Relaxed structures from a DFT study of ZrI4 adsorbed on Si-terminated ZrSi2(021) (axes c < a < b)

They can include metastable forms and reference structures, such as a clean host or a free molecule. Learned potentials proposed many of the starting structures, and made any amorphous part.

A slab (I4Si36Zr19), relaxed in rev-vdW-DF2 with the first 30 atoms held:
59
Lattice="9.9472 0 0 -3.7619 9.2084 0 0 0 27.5" pbc="T T F"
Si 2.498 0.55 6
Si 4.559 3.619 6
Si 6.621 6.689 6
Si 7.399 1.712 6.352
Si -0.487 4.781 6.352
Si 1.575 7.851 6.352
Zr 9.669 0.187 7.045
Zr 1.783 3.256 7.045
Zr 3.845 6.326 7.045
Zr 4.782 1.242 7.301
Zr 6.844 4.311 7.301
Zr -1.041 7.381 7.301
Si -0.833 2.787 7.993
Si 1.229 5.856 7.993
Si 3.291 8.926 7.993
Si 2.007 0.879 8.345
Si 4.068 3.949 8.345
Si 6.13 7.018 8.345
Si 5.917 2.707 9.291
Si -1.969 5.777 9.291
Si 0.093 8.846 9.291
Si 8.756 0.8 9.642
Si 0.871 3.869 9.642
Si 2.932 6.939 9.642
Zr 3.141 2.345 10.335
Zr 5.202 5.414 10.335
Zr -2.683 8.484 10.335
Zr 6.14 0.33 10.591
Zr 8.202 3.4 10.591
Zr 0.316 6.469 10.591
Si 0.505 1.879 11.267
Si 2.562 4.954 11.263
Si 4.638 8.031 11.277
Si 5.436 3.009 11.638
Si -0.392 9.185 11.638
Si -2.464 6.122 11.679
Si 7.271 1.781 12.577
Si -0.646 4.895 12.636
Si 1.463 7.941 12.563
Si 2.241 2.89 12.995
Si 4.299 6.009 12.993
Si -3.51 9.111 12.996
Zr 4.6 1.332 13.626
Zr 6.653 4.387 13.605
Zr -1.174 7.564 13.614
Zr -0.377 2.483 13.856
Zr 1.671 5.542 13.878
Zr 3.774 8.611 13.894
Si 4.018 3.952 14.328
Si 6.157 7.013 14.251
Si 1.86 0.983 14.555
Si 7.065 1.952 14.923
Si 1.253 8.075 14.912
Si -0.898 5.037 15.007
I 2.778 4.58 16.506
Zr 7.308 6.316 16.618
I 4.966 8.053 16.734
I -0.673 7.77 17.863
I 6.648 4.044 17.989

A slab (I4Si36Zr19), relaxed in rev-vdW-DF2 with the first 30 atoms held:
59
Lattice="9.9472 0 0 -3.7619 9.2084 0 0 0 27.5" pbc="T T F"
Si 2.498 0.55 6
Si 4.559 3.619 6
Si 6.621 6.689 6
Si 7.399 1.712 6.352
Si -0.487 4.781 6.352
Si 1.575 7.851 6.352
Zr 9.669 0.187 7.045
Zr 1.783 3.256 7.045
Zr 3.845 6.326 7.045
Zr 4.782 1.242 7.301
Zr 6.844 4.311 7.301
Zr -1.041 7.381 7.301
Si -0.833 2.787 7.993
Si 1.229 5.856 7.993
Si 3.291 8.926 7.993
Si 2.007 0.879 8.345
Si 4.068 3.949 8.345
Si 6.13 7.018 8.345
Si 5.917 2.707 9.291
Si -1.969 5.777 9.291
Si 0.093 8.846 9.291
Si 8.756 0.8 9.642
Si 0.871 3.869 9.642
Si 2.932 6.939 9.642
Zr 3.141 2.345 10.335
Zr 5.202 5.414 10.335
Zr -2.683 8.484 10.335
Zr 6.14 0.33 10.591
Zr 8.202 3.4 10.591
Zr 0.316 6.469 10.591
Si 0.498 1.883 11.256
Si 2.574 4.972 11.284
Si 4.633 8.026 11.259
Si -0.38 9.154 11.646
Si 5.443 3.057 11.662
Si -2.481 6.095 11.673
Si 7.267 1.822 12.578
Si -0.627 4.877 12.588
Si 1.447 7.918 12.581
Si 2.198 2.961 12.915
Si 4.386 6.062 13.027
Si -3.594 9.048 12.972
Zr 4.618 1.366 13.617
Zr -1.223 7.478 13.641
Zr 6.663 4.441 13.738
Zr -0.38 2.484 13.864
Zr 3.749 8.631 13.852
Zr 1.694 5.546 13.982
Si 3.947 3.977 14.226
Si 1.991 0.901 14.273
Si 6.011 7.211 14.584
Si 7.04 1.913 14.928
Si -0.843 5.02 14.926
Si 1.233 8.117 14.923
I 0.94 1.758 16.545
Zr 3.746 3.335 16.679
I 6.117 4.78 17.081
I 2.024 5.462 17.281
I 4.552 0.908 17.812

A slab (I4Si36Zr19), relaxed in rev-vdW-DF2 with the first 30 atoms held:
59
Lattice="9.9472 0 0 -3.7619 9.2084 0 0 0 27.5" pbc="T T F"
Si 2.498 0.55 6
Si 4.559 3.619 6
Si 6.621 6.689 6
Si 7.399 1.712 6.352
Si -0.487 4.781 6.352
Si 1.575 7.851 6.352
Zr 9.669 0.187 7.045
Zr 1.783 3.256 7.045
Zr 3.845 6.326 7.045
Zr 4.782 1.242 7.301
Zr 6.844 4.311 7.301
Zr -1.041 7.381 7.301
Si -0.833 2.787 7.993
Si 1.229 5.856 7.993
Si 3.291 8.926 7.993
Si 2.007 0.879 8.345
Si 4.068 3.949 8.345
Si 6.13 7.018 8.345
Si 5.917 2.707 9.291
Si -1.969 5.777 9.291
Si 0.093 8.846 9.291
Si 8.756 0.8 9.642
Si 0.871 3.869 9.642
Si 2.932 6.939 9.642
Zr 3.141 2.345 10.335
Zr 5.202 5.414 10.335
Zr -2.683 8.484 10.335
Zr 6.14 0.33 10.591
Zr 8.202 3.4 10.591
Zr 0.316 6.469 10.591
Si 0.503 1.861 11.267
Si 2.564 4.96 11.264
Si 4.652 8.039 11.267
Si 5.434 3.031 11.638
Si -2.464 6.151 11.681
Si -0.441 9.163 11.681
Si 7.25 1.812 12.587
Si -0.634 4.907 12.599
Si 1.403 7.94 12.599
Si 2.206 2.928 12.938
Si 4.309 6.059 12.937
Si -3.522 9.047 13.07
Zr 4.569 1.376 13.615
Zr 6.639 4.459 13.614
Zr -0.379 2.466 13.838
Zr -1.253 7.523 13.796
Zr 3.759 8.626 13.838
Zr 1.688 5.548 13.88
Si 3.994 3.999 14.237
Si 1.886 1.077 14.543
Si 5.901 7.054 14.544
Si 7.03 1.959 14.931
Si -0.907 4.938 14.949
Si 1.27 8.181 14.95
I 2.91 4.726 16.587
Zr 0.328 6.461 16.846
I -2.022 8.039 16.872
I -0.739 4.403 18.383
I 1.829 8.217 18.393

A slab (I4Si36Zr19), relaxed in rev-vdW-DF2 with the first 30 atoms held:
59
Lattice="9.9472 0 0 -3.7619 9.2084 0 0 0 27.5" pbc="T T F"
Si 2.498 0.55 6
Si 4.559 3.619 6
Si 6.621 6.689 6
Si 7.399 1.712 6.352
Si -0.487 4.781 6.352
Si 1.575 7.851 6.352
Zr 9.669 0.187 7.045
Zr 1.783 3.256 7.045
Zr 3.845 6.326 7.045
Zr 4.782 1.242 7.301
Zr 6.844 4.311 7.301
Zr -1.041 7.381 7.301
Si -0.833 2.787 7.993
Si 1.229 5.856 7.993
Si 3.291 8.926 7.993
Si 2.007 0.879 8.345
Si 4.068 3.949 8.345
Si 6.13 7.018 8.345
Si 5.917 2.707 9.291
Si -1.969 5.777 9.291
Si 0.093 8.846 9.291
Si 8.756 0.8 9.642
Si 0.871 3.869 9.642
Si 2.932 6.939 9.642
Zr 3.141 2.345 10.335
Zr 5.202 5.414 10.335
Zr -2.683 8.484 10.335
Zr 6.14 0.33 10.591
Zr 8.202 3.4 10.591
Zr 0.316 6.469 10.591
Si 0.509 1.875 11.294
Si 2.563 4.96 11.285
Si 4.642 8.028 11.294
Si 5.437 3.03 11.618
Si -2.469 6.12 11.638
Si -0.414 9.179 11.638
Si 7.266 1.801 12.597
Si -0.639 4.903 12.648
Si 1.405 7.946 12.648
Si 2.233 2.979 12.908
Si 4.272 6.014 12.908
Si -3.598 9.098 13.024
Zr 4.549 1.439 13.577
Zr 6.573 4.453 13.577
Zr -1.323 7.57 13.589
Zr -0.354 2.524 13.933
Zr 3.714 8.582 13.933
Zr 1.713 5.531 13.978
Si 1.9 1.032 14.392
Si 3.95 4.029 14.383
Si 5.949 7.059 14.392
Si 7.024 1.963 14.929
Si -1.185 5.153 14.968
Si 0.966 8.357 14.968
I 1.101 3.641 16.441
I 3.23 6.812 16.442
I -2.134 8.115 16.724
Zr 0.232 6.526 16.77
I 0.474 6.359 19.513
